Relaxed point defects in Zn2V2O7 (C2/m)

Each is one defect in a periodic cell, named by the atoms that it adds and removes. Nearby atoms may have rearranged, and its site needn't be the most stable one. Unless it was free, the lattice is the bulk crystal's, which may come from another functional.

Ga in place of one V atom (GaO42V11Zn12, charge +1, atomic moments summing to 0.9 μB), loosely relaxed in r2SCAN:
66
Lattice="-1.3039 8.4356 4.8058 -1.3039 -8.4356 4.8058 8.56 -4.2178 4.7708" pbc="T T T"
O 0.18 1.234 1.595
Ga 1.362 -0.354 1.947
V 0.783 -4.379 2.953
O 1.98 -0.122 3.613
O 0.671 -2.873 3.716
O 4.261 -1.395 3.78
O 0.819 2.771 3.858
O 0.605 -5.765 4.031
Zn 5.478 -2.579 4.698
Zn -1.285 -2.623 4.774
Zn -1.014 2.693 4.751
Zn 1.808 -1.62 4.876
Zn 1.958 1.501 4.859
O -0.068 6.791 5.564
O 3.382 -5.648 5.708
O 2.976 -2.883 5.768
O -0.035 -1.41 5.786
O 6.552 -1.245 5.76
O 3.158 2.817 5.835
O 0.018 1.418 5.933
O -0.931 -4.241 6.026
O 5.427 -4.049 6.037
O 1.861 -8.252 6.161
O 2.23 -0.033 6.178
O -1.224 4.047 6.172
V 3.117 -4.281 6.676
V 6.425 0.167 6.684
V -0.238 -0.03 6.773
V 2.834 4.206 6.775
O 7.947 -3.998 6.855
O 4.424 -8.275 6.975
O -1.936 -0.029 7.22
O 4.77 0.188 7.2
O 1.536 -4.646 7.268
O 1.193 4.011 7.335
V -0.198 -4.317 7.602
V 2.812 -8.385 7.737
V 5.91 -4.038 7.738
V 3.078 -0.01 7.662
O 6.968 -8.427 8.198
O 7.333 0.161 8.18
O 3.749 4.242 8.226
O 4.082 -4.199 8.266
O -0.119 -2.832 8.293
O 0.547 -0.05 8.317
O 6.521 -5.444 8.381
O 6.324 -2.622 8.528
O 2.872 -1.453 8.515
O 5.959 2.785 8.474
O 6.045 -11.262 8.612
O 2.767 1.409 8.563
O 2.831 -7.009 8.705
Zn 7.167 -9.944 9.532
Zn 0.897 1.58 9.467
Zn 3.991 2.686 9.546
Zn 0.497 -1.581 9.643
Zn 7.049 1.535 9.668
Zn 3.821 -5.783 9.799
Zn 3.671 -2.619 9.792
O 5.347 -6.874 10.486
O 5.175 1.4 10.491
O 4.979 -1.437 10.633
O 1.731 -2.787 10.651
O 4.128 -4.184 10.899
V 4.829 0.014 11.464
V 4.948 -4.223 12.435

W in place of one V atom (O42V11WZn12, charge +1), loosely relaxed in r2SCAN:
66
Lattice="-1.3039 8.4356 4.8058 -1.3039 -8.4356 4.8058 8.56 -4.2178 4.7708" pbc="T T T"
W 1.019 -0.017 1.872
V 0.98 -4.193 2.823
O 1.851 -0.025 3.518
O 0.719 -2.741 3.717
O 0.974 -5.552 3.81
O 4.108 -1.368 3.849
O 0.771 2.723 3.751
Zn -1.121 -2.622 4.72
Zn 5.305 -2.646 4.775
Zn -1.112 2.647 4.766
Zn 1.953 -1.597 4.874
Zn 1.962 1.576 4.868
O -0.265 -6.959 5.698
O 3.152 2.874 5.744
O -0.27 6.935 5.685
O 3.323 -5.709 5.83
O 3.134 -2.905 5.755
O 0.056 -1.401 5.842
O 6.52 -1.38 5.778
O 0.029 1.406 5.858
O 1.904 -8.435 6.129
O 5.503 -4.174 6.1
O -1.169 -4.087 6.117
O 2.408 0.007 6.094
O -1.267 4.093 6.156
V 3.014 -4.286 6.724
V -0.311 -0.004 6.747
V 6.419 0.043 6.727
V 3.02 4.288 6.698
O 1.29 4.386 7.004
O 4.51 -8.405 7.068
O 1.356 -4.415 7.167
O 7.892 -4.237 7.216
O 4.819 -0.09 7.452
V 2.878 -8.43 7.668
V -0.361 -4.23 7.686
V 6.094 -4.192 7.741
V 3.094 -0.031 7.664
O 7.005 -8.486 8.267
O 3.957 -4.196 8.254
O 0.47 0.022 8.278
O 7.339 0.108 8.254
O 3.661 4.201 8.297
O 2.708 -1.472 8.508
O 5.941 -11.265 8.557
O 2.74 -6.996 8.552
O -0.228 -2.853 8.613
O 6.203 -2.746 8.603
O 2.767 1.377 8.572
O 5.942 2.799 8.551
O 6.153 -5.623 8.65
Zn 0.853 -1.527 9.529
Zn 0.848 1.586 9.508
Zn 7.052 -9.949 9.598
Zn 3.85 -5.782 9.625
Zn 3.837 -2.65 9.641
Zn 6.983 1.496 9.641
Zn 3.927 2.655 9.62
O 5.022 -6.994 10.619
O 5.044 -1.47 10.612
O 5.146 1.388 10.575
O 1.983 -2.655 10.696
O 4.006 -4.237 10.935
V 4.937 -0.049 11.505
O 6.545 -4.242 11.897
V 4.88 -4.236 12.443
